Relaxed structures: V3Os on amorphous Al2O3

The learned potential PET-MAD made the oxide and the electrode by melting and quenching. DFT then relaxed the atoms toward forces of 0.1 eV/Å.

A periodic stack of oxide and electrode (Al58O87Os22V66), relaxed in r2SCAN:
233
Lattice="10.5 0 0 0 10.5 0 0 0 26.9908" pbc="T T T"
O 9.816 10.175 0.025
Al 9.74 3.352 0.457
O 1.473 5.946 0.54
O 6.799 5.959 0.573
Al 10.346 6.374 0.733
O 8.791 1.938 1.134
O 3.785 4.649 1.136
O 1.012 3.157 1.165
O 4.175 1.702 1.253
O 6.26 3.47 1.258
Al 6.989 1.829 1.352
O 2.038 9.486 1.391
O 9.585 4.901 1.463
Al 4.602 10.372 1.546
O 6.368 0.176 1.567
Al 9.602 0.418 1.615
Al 6.93 8.98 1.701
Al 4.615 3.264 1.91
Al 2.396 5.449 1.89
O 10.333 7.729 1.94
O 5.168 8.562 1.855
O 0.507 1.013 2.409
Al 6.787 5.929 2.357
Al 1.419 8.276 2.497
O 7.519 7.512 2.616
O 8.495 9.785 2.558
O 2.688 7.065 2.673
Al 1.081 2.755 2.927
Al 2.019 0.228 2.985
Al 4.335 7.617 3.072
O 3.761 10.291 3.129
O 7.179 1.914 3.246
Al 9.289 4.664 3.22
O 5.231 6.093 3.178
O 1.849 4.483 3.301
O 7.545 4.606 3.276
Al 9.104 7.889 3.271
O 4.94 3.414 3.623
O 2.296 1.808 3.834
Al 7.541 0.33 3.942
O 10.096 3.22 3.891
O 9.556 6.216 3.887
O 1.156 9.398 3.879
Al 6.827 3.299 4.359
Al 4.811 4.933 4.467
O 4.227 8.201 4.737
Al 4.461 9.965 4.749
O 6.15 10.201 4.677
O 9.039 0.475 4.808
O 9.475 8.387 4.934
Al 1.915 4.849 5.074
Al 9.593 2.11 5.296
O 3.465 5.68 5.258
Al 10.428 9.88 5.283
O 6.081 4.508 5.535
Al 2.284 1.633 5.648
Al 9.661 6.723 5.613
O 8.013 2.801 5.663
O 3.139 0.033 5.812
O 0.558 1.173 5.767
O 0.723 5.856 5.822
O 2.165 3.383 5.976
Al 3.92 7.162 6.161
O 8.162 6.11 6.36
O 5.506 6.838 6.824
Al 6.58 5.38 7.042
O 0.537 9.494 6.952
O 2.576 7.728 7.085
Al 2.377 9.516 7.262
V 7.815 2.712 7.654
V 0.616 5.787 7.773
V 1.874 3.092 7.896
V 0.45 0.93 8.035
V 8.895 6.185 8.087
V 6.128 8.157 8.126
Os 5.562 3.204 8.359
V 6.679 0.334 8.539
V 3.495 1.187 8.589
Os 10.188 3.725 8.685
V 10.477 8.357 8.7
Os 4.341 9.342 9.119
V 2.073 7.415 9.153
V 8.235 9.378 9.272
V 7.963 4.185 9.598
V 8.908 1.661 9.742
Os 7.274 6.829 9.783
Os 1.857 9.988 9.808
V 3.591 3.245 9.857
V 4.633 6.894 9.857
V 1.675 4.756 10.004
V 5.961 1.766 10.158
V 1.219 1.879 10.175
V 10.07 6.07 10.374
V 5.905 4.636 10.501
V 10.082 10.311 10.742
V 5.995 9.316 10.806
V 3.71 0.657 11.204
V 10.052 3.843 11.442
V 0.646 8.167 11.43
Os 3.796 5.303 11.507
Os 3.208 8.209 11.452
V 7.938 0.317 11.626
V 8.521 8.057 11.56
Os 7.465 2.844 11.95
V 7.947 5.426 11.938
Os 2.101 2.937 12.106
V 5.846 7.143 12.14
V 4.805 2.975 12.153
Os 1.502 5.941 12.353
V 1.572 0 12.59
V 5.874 0.827 12.743
V 9.951 1.702 12.801
V 9.929 6.435 13.294
V 4.253 9.216 13.33
V 9.52 9.299 13.32
Os 5.863 5.019 13.407
Os 6.91 9.222 13.367
V 3.761 1.402 13.653
V 3.682 6.653 13.682
V 0.415 4.147 13.889
Os 8.408 3.805 14.034
V 3.179 4.066 13.989
V 1.569 8.301 13.962
V 7.917 6.958 14.155
V 7.95 1.125 14.465
V 1.561 1.971 14.472
V 5.888 2.804 14.697
Os 5.761 7.501 15.098
V 0.065 10.449 15.08
Os 2.671 10.305 15.214
V 1.497 6.251 15.257
V 5.387 10.36 15.29
Os 9.967 7.869 15.571
V 10.011 2.534 15.657
V 6.799 5.134 15.779
Os 4.103 5.212 15.804
V 7.934 9.356 15.781
V 3.591 8.075 15.903
Os 9.4 5.253 15.955
V 3.789 2.174 16.151
Os 1.629 3.925 16.231
V 7.962 3.001 16.715
V 6.471 1.118 16.803
Os 9.173 0.501 17.004
V 1.279 1.291 16.982
V 1.3 8.676 16.977
V 7.858 7.149 17.079
Os 5.604 3.582 17.37
V 5.819 8.859 17.42
V 3.683 0.008 17.451
Os 2.468 6.332 17.644
V 5.18 6.465 17.59
V 10.406 6.329 17.769
V 3.214 3.837 18.096
V 9.481 8.608 18.301
V 7.188 5.188 18.389
V 3.448 8.341 18.539
O 2.519 3.711 19.898
Al 2.48 5.582 20.032
Al 8.75 4.338 20.338
O 7.01 5.123 20.294
O 9.276 8.226 20.386
O 3.456 8.526 20.396
O 6.695 10.075 20.509
O 8.145 2.573 20.651
Al 5.045 9.269 20.737
O 10.396 3.591 20.859
Al 7.603 8.571 20.865
O 1.371 6.768 21.026
Al 5.639 5.889 21.098
Al 7.076 1.234 21.164
O 0.624 1.27 21.181
Al 1.609 2.921 21.177
O 3.886 5.604 21.229
O 6.012 7.67 21.179
Al 10.187 7.119 21.491
Al 9.571 1.997 21.585
O 9.312 5.604 21.659
Al 2.543 7.929 21.738
O 5.732 1.845 21.985
O 8.535 0.591 22.146
O 2.709 1.794 22.245
O 4.51 9.873 22.298
Al 1.53 0.496 22.45
O 1.57 9.227 22.402
O 1.669 4.354 22.485
Al 10.385 4.468 22.617
O 7.771 8.494 22.679
Al 4.303 2.055 22.88
O 6.106 5.749 22.886
Al 3.15 5.19 23.038
O 9.833 2.843 23.13
O 3.141 7.088 23.132
O 4.352 3.792 23.288
O 10.378 7.419 23.337
Al 6.498 7.423 23.365
Al 8.316 10.001 23.493
Al 5.931 4.283 23.873
Al 5.12 10.004 23.882
O 0.706 0.276 24.033
Al 0.742 8.912 24
O 7.23 3.13 24.095
O 6.79 10.463 24.24
O 9.685 4.978 24.261
O 5.214 8.262 24.379
O 4.468 1.103 24.465
Al 9.269 6.625 24.579
Al 9.073 3.279 24.681
O 9.397 9.226 24.693
Al 7.058 1.559 24.94
O 3.013 5.514 24.874
O 7.458 6.903 24.85
Al 3.497 7.308 24.883
O 8.79 1.365 25.038
O 2.112 8.603 25.302
Al 10.419 0.864 25.55
O 5.599 4.553 25.617
O 0.122 2.764 25.883
O 3.34 3.037 26.131
Al 4.431 1.533 26.298
O 8.421 3.874 26.332
Al 3.918 4.906 26.252
O 4.523 6.831 26.334
Al 6.287 7.193 26.292
O 9.683 7.156 26.284
Al 8.95 8.8 26.341
O 1.599 0.825 26.392
O 6.235 1.752 26.459
Al 1.743 2.567 26.652
Al 2.395 9.777 26.667
Al 6.834 4.34 26.835
O 4.094 10.252 26.764
O 7.309 8.574 26.972

A periodic stack of oxide and electrode (Al58O87Os22V66), relaxed in r2SCAN:
233
Lattice="10.5 0 0 0 10.5 0 0 0 27.3383" pbc="T T T"
O 6.402 3.672 0.336
Al 3.059 6.246 0.273
O 9.202 4.929 0.502
O 6.477 6.149 0.523
Al 0.615 0.887 0.635
O 3.723 4.497 0.619
O 4.285 1.653 0.7
Al 6.058 1.991 0.679
Al 3.052 2.916 0.924
O 2.002 10.202 0.994
Al 3.84 10.421 0.967
Al 7.515 4.844 1.132
O 1.369 6.279 1.098
Al 5.96 7.816 1.156
Al 1.345 8.229 1.207
O 10.018 8.484 1.305
O 4.258 7.102 1.506
Al 10.432 5.488 1.677
O 5.243 9.71 1.826
O 0.052 1.45 2.224
O 6.456 1.637 2.371
O 2.591 2.72 2.618
O 7.001 7.835 2.571
O 9.309 6.439 2.655
O 8.41 10.023 2.709
O 7.553 4.36 2.825
Al 8.84 8.228 2.829
O 0.501 4.346 2.868
O 2.08 8.131 2.885
Al 6.627 10.367 2.858
Al 3.539 7.037 3.123
Al 0.904 2.664 3.3
Al 9.58 0.677 3.608
O 2.939 5.466 3.641
Al 6.841 2.919 3.69
Al 3.337 3.767 3.88
Al 8.351 5.604 3.954
O 8.212 1.77 4.167
O 4.892 3.026 4.266
Al 6.503 7.794 4.313
O 4.668 7.592 4.391
O 10.434 9.61 4.404
Al 1.075 5.228 4.484
Al 1.355 8.522 4.458
O 6.369 9.65 4.469
O 8.446 7.694 4.556
O 0.311 1.714 4.695
O 6.736 6.032 4.779
O 9.739 4.98 4.921
O 1.878 3.626 4.981
O 1.199 6.901 5.205
O 7.107 3.58 5.399
O 2.663 9.113 5.445
O 3.151 1.36 5.851
Al 7.927 1.969 5.94
Al 4.722 2.203 5.891
Al 4.058 8.159 5.957
O 8.439 0.181 6.238
Al 1.42 2.017 6.155
Al 10.027 9.933 6.241
Al 6.586 10.051 6.225
O 6.217 1.32 6.283
Al 6.572 5.046 6.272
Al 8.502 7.471 6.303
Al 9.575 4.581 6.625
O 7.007 8.318 6.651
O 4.777 9.633 6.732
O 1.027 0.178 6.776
O 10.001 8.216 6.77
Al 2.905 10.337 6.793
O 8.273 5.791 6.896
O 9.017 2.942 6.967
O 4.43 3.388 7.119
O 0.519 5.375 7.201
O 3.768 7.033 7.236
Al 0.957 7.134 7.187
V 3.135 3.131 8.556
V 5.427 4.116 8.626
V 6.632 7.977 8.573
V 4.873 6.447 8.676
V 7.499 5.36 8.772
V 4.711 9.688 8.842
V 1.244 9.95 8.831
V 9.01 2.774 8.882
V 2.899 8.009 8.909
Os 0.872 2.055 9.033
V 0.919 4.745 8.996
V 6.045 1.203 9.264
V 9.248 0.469 9.688
V 3.066 0.911 9.743
V 3.202 5.08 9.944
V 9.796 8.899 9.957
V 0.991 7.201 10.187
V 8.096 6.775 10.311
V 7.151 9.462 10.281
Os 7.237 3.575 10.48
Os 9.736 4.728 10.603
Os 4.571 2.798 10.656
V 1.658 3.129 11.047
V 5.741 5.468 11.029
V 5.361 8.13 10.961
V 2.872 9.284 11.127
V 1.008 0.451 11.384
V 7.012 1.351 11.395
V 3.402 6.92 11.438
V 4.822 0.117 11.463
Os 9.602 2.184 11.501
V 1.3 5.484 11.999
V 9.621 6.724 12.242
V 9.143 9.946 12.189
Os 3.674 4.512 12.494
V 1.014 8.366 12.499
Os 7.288 7.384 12.593
V 3.259 2.028 12.684
V 7.873 4.719 12.659
V 6.804 9.755 12.884
V 5.721 3.207 13.148
V 10.115 3.771 13.425
V 7.939 1.898 13.491
V 4.267 8.603 13.477
V 5.616 6.032 13.645
Os 2.524 10.495 13.618
V 10.414 0.687 13.666
Os 5.384 0.725 14.005
Os 2.855 6.537 13.962
V 1.97 4.097 14.349
V 0.382 6.319 14.307
Os 9.419 8.595 14.318
V 8.411 6.292 14.827
V 1.678 8.561 14.941
Os 6.404 8.342 15.05
V 7.958 10.456 15.124
V 1.24 1.889 15.249
Os 7.421 4.058 15.191
V 4.274 4.55 15.238
Os 3.68 2.111 15.481
V 9.12 2.073 15.569
V 3.85 10.049 15.757
V 4.192 7.57 15.944
V 6.423 1.886 16.022
V 10.297 4.353 15.971
V 6.274 6.064 16.207
V 10.487 10.151 16.162
V 2.04 5.922 16.403
V 10.4 7.167 16.602
V 8.358 8.524 16.981
V 6.069 9.872 17.003
V 2.507 3.414 17.231
V 5.282 3.739 17.4
Os 2.017 8.565 17.431
Os 8.343 5.907 17.519
V 2.103 0.742 17.619
Os 0.031 2.109 17.609
V 8.318 0.683 17.709
V 8.07 3.319 17.684
Os 4.471 1.143 17.835
Os 4.39 6.059 17.809
Os 0.1 4.598 18.218
V 3.978 9.025 18.449
Os 10.19 9.627 18.409
V 6.618 7.377 18.468
Os 1.722 6.42 18.833
V 6.201 2.249 19.052
V 9.96 7.257 19.079
Al 5.555 4.852 19.861
Al 9.645 2.133 19.956
O 3.717 8.662 20.336
O 6.76 7.567 20.364
O 10.307 3.589 20.635
O 0.591 9.726 20.586
O 5.868 3.248 20.694
O 2.203 5.536 20.684
O 9.611 7.098 20.948
O 4.798 5.925 21.141
Al 5.12 7.762 21.055
Al 2.181 9.2 21.107
Al 0.767 6.424 21.299
O 9.374 1.182 21.465
Al 7.998 7.411 21.659
Al 9.777 9.995 21.723
Al 3.407 4.946 21.897
O 1.738 7.756 22.053
Al 0.518 3.621 22.206
O 5.494 9.057 22.248
O 8.295 9.098 22.228
O 6.961 1.152 22.264
O 2.305 3.466 22.315
Al 5.902 2.59 22.438
O 2.694 10.238 22.515
O 0.373 5.368 22.695
O 7.443 6.322 22.845
Al 8.555 1.99 23.005
O 4.646 3.915 22.983
Al 7.06 10.103 23.092
O 4.553 1.388 23.207
O 7.358 3.385 23.246
O 0.079 9.824 23.326
Al 4.415 10.018 23.286
O 10.081 2.812 23.415
O 3.278 5.927 23.442
Al 3.353 2.645 23.518
Al 2.429 7.404 23.606
Al 1.523 0.215 23.771
Al 7.39 5.014 23.959
O 8.339 0.681 24.324
O 3.506 8.62 24.315
O 1.954 1.76 24.376
Al 0.062 5.654 24.366
O 0.9 7.225 24.547
O 5.928 9.914 24.497
Al 4.304 5.013 24.571
Al 0.066 8.797 24.797
O 8.906 5.283 24.935
O 3.338 3.594 25.136
O 6.017 4.925 25.158
O 1.453 9.832 25.372
Al 1.725 3.028 25.598
O 0.699 4.486 25.627
O 9.26 8.39 25.769
Al 2.936 9.027 25.924
Al 8.493 1.154 26
O 4.07 6.062 26.128
Al 9.509 4.251 26.228
Al 6.056 9.925 26.217
O 9.116 2.654 26.385
O 4.322 9.812 26.688
O 6.822 0.955 26.78
Al 5.396 5.05 26.9
O 9.625 0.212 27.124
O 2.383 7.913 27.111
O 1.625 2.315 27.272
O 7.036 8.836 27.307
Al 8.919 9.041 27.298

A periodic stack of oxide and electrode (Al58O87Os22V66), relaxed in r2SCAN:
233
Lattice="10.5 0 0 0 10.5 0 0 0 27.346" pbc="T T T"
O 4.942 2.486 0.014
Al 5.439 4.191 0.241
O 0.044 7.575 0.179
Al 6.09 8.619 0.528
O 0.683 1.847 0.599
O 6.182 10.36 0.581
Al 2.689 5.607 0.72
Al 0.877 3.619 0.79
O 7.902 8.279 0.764
O 4.23 8.613 0.949
Al 5.982 1.439 1.139
Al 8.121 3.84 1.323
O 0.898 9.756 1.302
O 2.513 3.937 1.482
O 9.88 4.104 1.667
O 7.62 2.108 1.758
O 1.925 6.74 1.912
Al 0.631 8.027 1.92
O 5.129 4.409 2.001
Al 1.056 0.859 2.053
O 6.13 7.484 2.287
O 7.791 5.212 2.414
Al 3.763 3.202 2.515
O 4.973 1.782 2.574
O 9.633 7.172 2.606
Al 8.009 8.021 2.566
Al 6.119 5.665 2.733
Al 4.452 8.184 2.653
O 2.517 1.428 2.787
Al 8.397 1.012 2.939
O 10.168 1.071 3.098
Al 9.67 5.38 3.082
O 7.938 9.794 3.054
Al 3.932 0.755 3.574
O 3.842 6.821 3.576
O 0.888 5.156 3.812
Al 2.024 6.598 3.765
O 4.436 9.556 3.809
O 1.233 8.26 3.851
O 3.387 3.834 4.123
O 6.005 5.674 4.451
O 7.806 7.744 4.511
O 8.255 1.446 4.668
O 8.893 5.069 4.713
Al 7.962 9.491 4.848
Al 10.195 1.177 4.918
Al 1.711 3.914 4.932
O 0.151 2.934 5.147
O 4.018 1.402 5.173
Al 7.539 6.127 5.19
Al 4.423 6.183 5.258
Al 0.727 9.184 5.307
O 9.605 9.885 5.295
O 1.311 0.401 5.451
O 2.493 6.107 5.502
Al 4.943 9.396 5.612
Al 4.22 3.175 5.659
O 6.559 10.225 5.68
Al 9.453 3.95 5.986
O 4.968 7.686 6.049
Al 7.143 1.561 6.146
O 5.978 2.907 6.054
O 2.497 2.991 6.311
O 4.552 4.834 6.441
Al 2.679 1.097 6.464
O 3.648 9.974 6.664
O 8.475 2.731 6.839
O 7.353 5.537 6.814
O 0.942 8.209 6.763
Al 2.061 6.799 7.064
O 10.185 4.984 7.226
Al 6.046 4.345 7.309
Os 4.424 7.605 8.291
V 8.52 5.448 8.42
V 4.339 10.304 8.431
V 10.281 7.369 8.474
V 7.452 8.149 8.632
V 8.08 2.422 8.668
V 1.487 9.094 8.657
V 0.684 4.635 8.835
Os 5.554 2.006 9.003
V 10.452 0.994 9.081
Os 3.06 4.094 9.17
V 7.456 0.117 9.327
V 2.971 1.277 9.469
V 2.405 6.912 9.458
Os 6.599 4.376 9.821
V 4.807 5.913 9.972
V 9.518 8.958 10.019
V 5.559 8.443 10.156
Os 9.399 3.548 10.309
V 7.745 6.617 10.327
V 10.329 6.031 10.616
V 3.335 9.334 10.567
Os 1.117 0.051 10.919
V 5.329 0.571 10.883
V 9.154 0.996 10.946
V 1.332 2.714 10.857
V 4.272 3.089 10.928
V 1.064 7.972 11.15
V 2.457 5.139 11.323
V 7.011 2.559 11.411
V 7.521 9.133 11.482
Os 3.622 7.22 12.001
V 3.136 1.001 12.231
Os 8.026 4.748 12.29
V 6.214 7.001 12.258
V 0.239 4.439 12.446
Os 8.986 7.243 12.548
V 5.427 4.55 12.609
Os 5.071 9.512 12.762
V 9.886 9.788 12.804
Os 7.339 0.561 12.871
V 9.288 2.443 13.136
Os 2.95 3.466 13.079
V 2.146 9.186 13.146
V 0.936 1.555 13.204
V 5.13 1.938 13.393
Os 1.037 6.811 13.356
V 3.064 5.845 14.079
V 7.579 8.544 14.168
V 7.296 2.996 14.284
V 7.118 5.892 14.378
V 4.976 7.751 14.426
V 9.391 5.329 14.569
Os 0.95 4.108 14.733
Os 10.195 8.412 14.844
V 3.749 10.371 14.796
Os 8.89 0.448 14.91
V 5.116 4.584 15.053
V 2.823 2.011 15.191
V 0.891 0.056 15.314
V 6.253 10.431 15.257
V 2.38 8.385 15.543
V 9.679 2.677 15.694
Os 5.17 2.142 16.094
V 1.113 6.404 16.143
V 2.935 4.129 16.267
V 3.779 6.535 16.413
V 7.625 4.233 16.515
V 6.317 6.944 16.534
Os 8.794 6.849 16.555
V 8.171 9.35 16.789
V 7.61 1.552 16.894
Os 4.62 9.026 16.959
V 2.753 0.193 17.223
Os 1.335 2.409 17.244
V 10.39 4.635 17.239
V 0.237 8.757 17.245
Os 10.044 0.626 17.42
V 5.11 4.782 17.598
V 3.74 2.437 18.015
V 5.665 0.257 18.219
V 2.351 7.952 18.215
V 2.513 5.354 18.341
V 9.373 2.858 18.447
Os 6.492 3.042 18.415
V 7.969 5.674 18.38
V 10.488 6.729 18.592
V 4.675 7.233 18.642
O 1.636 7.955 20.208
O 5.791 10.362 20.258
O 9.297 2.904 20.408
Al 7.826 3.887 20.424
O 2.172 5.085 20.355
O 4.482 7.662 20.519
Al 2.907 6.704 20.575
O 6.408 2.728 20.903
Al 9.085 6.722 21.07
O 3.096 10.202 21.145
O 1.292 2.248 21.161
Al 4.686 9.286 21.178
Al 1.505 9.356 21.237
Al 6.679 0.98 21.311
O 0.13 10.436 21.284
O 3.683 2.769 21.412
Al 10.075 1.729 21.477
Al 2.13 3.765 21.454
O 7.995 5.293 21.541
O 8.469 8.258 21.642
O 8.364 0.791 21.713
Al 2.7 1.307 21.743
Al 5.19 3.462 22.049
Al 9.151 9.743 22.082
O 5.35 5.212 22.192
O 2.914 6.655 22.383
O 10.26 6.516 22.535
O 5.818 0.712 22.863
O 4.91 8.648 22.86
Al 4.69 6.734 23.012
O 1.388 8.823 22.96
Al 7.059 5.168 23.05
Al 1.368 7.077 23.117
O 10.119 2.515 23.209
O 7.021 3.337 23.214
O 2.025 3.91 23.269
O 2.081 0.936 23.364
O 4.744 3.175 23.816
O 6.478 6.661 23.827
O 9.63 9.986 23.799
Al 8.622 3.047 23.957
Al 6.048 1.951 24.168
Al 1.314 2.372 24.181
O 8.653 4.84 24.227
Al 9.607 6.292 24.203
Al 0.95 10.144 24.195
Al 5.244 9.814 24.259
Al 3.414 4.162 24.399
O 4.004 5.875 24.563
O 0.794 6.522 24.733
O 7.804 1.681 24.85
O 6.995 9.442 24.819
Al 8.478 0.034 25.049
Al 7.047 7.684 25.103
O 4.96 0.886 25.167
O 0.548 1.204 25.284
O 8.775 7.413 25.392
O 4.215 8.728 25.396
O 2.713 2.904 25.484
O 1.399 9.331 25.759
Al 4.325 6.883 26.026
Al 3.771 1.644 26.248
Al 1.061 6.718 26.426
O 6.019 7.376 26.511
O 9.381 10.101 26.528
Al 3.037 9.139 26.7
Al 0.772 0.289 26.808
O 2.693 7.238 26.786
Al 9.161 8.401 26.925
O 2.816 0.401 27.014
O 1.213 5.064 27.079
O 4.242 5.386 27.132
O 7.128 4.159 27.294

A periodic stack of oxide and electrode (Al58O87Os22V66), relaxed in r2SCAN:
233
Lattice="10.5 0 0 0 10.5 0 0 0 27.6804" pbc="T T T"
O 4.578 2.745 0.096
O 7.936 9.673 0.068
Al 3.663 1.235 0.206
O 5.611 7.512 0.417
Al 9.302 5.283 0.451
Al 2.071 5.566 0.531
O 5.024 10.455 0.527
O 8.751 3.571 0.682
Al 4.363 8.808 0.702
Al 6.13 3.222 0.767
Al 9.777 9.612 0.821
O 8.099 6.348 0.927
Al 6.724 0.055 0.982
O 7.085 1.764 1.024
O 9.758 0.839 1.138
O 0.403 5.136 1.1
O 1.129 9.584 1.057
O 2.438 7.174 1.281
Al 1.169 0.883 1.578
Al 6.553 6.432 1.588
O 5.697 4.773 1.685
Al 8.816 2.179 1.863
O 3.017 1.38 2.044
O 2.553 4.575 2.134
O 9.427 8.713 2.276
O 4.002 9.012 2.449
O 0.346 2.489 2.532
Al 0.817 4.221 2.606
O 6.776 9.77 2.602
Al 4.187 4.817 2.742
Al 2.947 7.641 2.871
O 6.894 7.161 3.209
O 4.249 6.477 3.308
Al 7.986 8.615 3.307
O 0.814 0.133 3.378
O 7.976 2.388 3.375
Al 3.659 2.051 3.562
Al 0.168 9.01 3.572
Al 5.228 9.813 3.569
O 1.495 7.818 3.832
O 5.108 1.06 3.905
O 4.486 3.641 4.002
O 10.433 4.59 4.022
Al 0.625 1.668 4.176
Al 5.548 7.051 4.42
Al 6.794 1.76 4.505
O 2.185 2.484 4.516
O 9.205 8.699 4.628
O 5.228 8.664 4.831
O 7.5 0.352 5.185
O 2.394 5.619 5.309
O 5.857 5.748 5.535
Al 1.374 7.003 5.493
Al 2.184 3.931 5.649
O 10.361 1.292 5.695
Al 9.857 4.811 5.659
Al 5.127 4.089 5.849
O 6.383 2.835 5.896
O 10.223 6.496 5.902
Al 8.796 0.56 6.246
O 0.918 8.601 6.204
Al 9.505 8.119 6.301
O 0.59 3.732 6.444
O 8.304 4.627 6.513
O 3.608 3.611 6.631
Al 7.079 5.907 6.928
O 7.936 7.447 6.929
O 9.264 9.67 7.179
Al 0.255 2.176 7.286
O 8.705 2 7.367
Al 7.401 3.287 7.426
O 5.99 4.607 7.739
O 2.001 1.608 7.779
Al 1.745 8.702 7.754
Os 2.732 6.139 8.132
V 2.895 3.291 8.542
V 3.263 0.293 8.681
V 7.619 7.81 8.83
Os 9.886 9.945 9.108
V 4.972 3.75 9.279
V 8.906 1.811 9.405
V 0.918 6.683 9.372
V 3.625 8 9.352
Os 0.771 4.185 9.493
V 6.176 6.179 9.551
V 1.112 1.634 9.666
Os 5.627 9.26 9.705
V 6.193 1.463 9.931
V 1.598 9.778 10.241
Os 7.459 3.581 10.332
V 8.826 5.637 10.343
V 3.349 5.512 10.37
V 7.916 10.129 10.421
V 3.728 1.431 10.546
V 9.864 8.357 10.871
V 10.019 3.068 11.332
V 2.466 3.373 11.37
Os 7.41 7.925 11.437
V 4.768 7.387 11.536
Os 2.03 7.481 11.537
V 10.037 0.466 11.616
V 3.583 9.705 11.63
V 5.324 3.829 11.741
V 0.877 5.396 11.662
V 5.867 10.19 12.039
V 7.603 1.68 12.092
V 6.713 5.711 12.07
Os 1.746 1.191 12.447
V 9.51 6.825 12.715
V 4.526 1.773 12.92
V 1.077 9.128 12.993
Os 8.339 4.029 13.057
V 8.473 9.669 13.221
Os 0.807 3.768 13.438
V 5.911 8.234 13.648
V 9.64 1.874 13.732
Os 3.38 7.991 13.741
Os 3.405 3.881 13.77
V 4.765 5.927 13.909
V 1.432 6.518 14.089
V 3.378 10.334 14.181
V 6.12 4.042 14.274
V 7.696 6.537 14.252
V 6.148 0.144 14.491
V 0.375 0.026 14.675
V 9.938 5.4 14.83
Os 9.906 8.166 14.884
V 2.121 2.098 14.96
V 7.391 2.158 15.025
Os 4.762 2.023 15.486
Os 7.369 8.738 15.666
V 1.873 8.778 15.8
Os 1.551 4.528 15.915
Os 8.064 4.452 15.947
V 8.726 0.407 15.966
Os 3.246 6.52 15.99
Os 10.17 2.564 16.069
V 6.136 6.298 16.086
V 4.806 8.539 16.193
V 4.028 4.212 16.315
Os 3.487 0.146 16.755
V 0.764 6.879 16.829
V 8.665 6.899 16.799
V 1.102 0.418 17.023
V 6.371 0.284 17.107
V 6.143 3.636 17.163
V 9.647 9.303 17.342
V 2.093 2.784 17.583
V 9.946 4.813 17.583
V 8.08 2.439 17.715
V 6.777 8.18 18.033
V 4.758 6.279 18.078
Os 3.164 8.166 18.096
V 4.655 1.898 18.169
V 10.259 1.653 18.473
V 2.192 5.151 18.479
V 7.385 5.412 18.471
V 1.011 8.762 18.634
Os 8.079 0.263 18.745
V 4.157 3.967 18.945
V 4.835 9.713 18.991
V 2.84 0.328 19.235
O 9.222 5.375 19.539
Al 9.255 7.223 19.465
Al 10.251 3.988 20.095
O 0.285 7.961 20.207
O 1.361 4.856 20.273
O 0.115 2.23 20.355
O 4.133 3.819 20.86
O 8.594 0.303 21.039
O 8.347 7.744 21.017
O 2.409 0.764 21.087
O 6.656 5.647 21.328
Al 3.196 2.344 21.352
Al 9.34 1.814 21.483
O 8.898 3.577 21.525
Al 2.31 5.11 21.714
Al 1.105 8.039 21.737
Al 5.173 4.844 21.817
Al 8.82 9.266 21.815
Al 3.737 10.242 21.847
O 2.749 8.578 21.968
Al 7.702 4.555 22.321
O 3.821 5.881 22.31
Al 7.15 7.217 22.271
O 1.214 6.383 22.445
O 4.315 1.574 22.493
O 2.266 3.467 22.511
O 10.424 9.04 22.672
O 6.207 3.668 22.869
Al 3.837 7.584 22.997
O 5.59 7.689 22.956
O 7.596 8.994 23.064
O 9.508 1.597 23.276
O 7.958 5.956 23.417
O 4.26 9.757 23.561
Al 5.423 2.217 23.663
Al 6 9.344 23.811
O 6.602 0.903 24.133
O 10.128 4.53 24.07
Al 0.764 5.867 24.062
Al 2.637 3.43 24.25
Al 10.21 2.835 24.39
Al 8.334 0.899 24.482
Al 0.032 9.021 24.465
O 2.249 5.103 24.622
O 10.226 7.206 24.653
O 3.181 7.641 24.655
O 4.319 3.185 24.825
O 1.355 2.338 24.902
Al 8.773 6.164 24.976
O 9.042 9.884 25.101
O 1.391 9.873 25.156
Al 3.677 9.36 25.355
O 8.856 2.314 25.528
O 5.535 8.863 25.524
O 4.966 5.909 25.804
Al 3.087 6.216 25.788
O 7.68 7.333 25.84
Al 1.861 0.902 25.898
O 3.591 0.609 25.99
O 9.034 5.049 26.346
Al 5.931 7.302 26.273
Al 4.717 4.087 26.409
Al 8.552 8.752 26.421
Al 8.231 3.497 26.655
O 1.598 6.649 26.738
O 6.525 3.816 26.768
O 3.224 4.835 27.075
O 10.144 8.484 27.124
O 3.214 8.745 27.056
O 1.81 1.386 27.586
Al 1.533 8.229 27.611
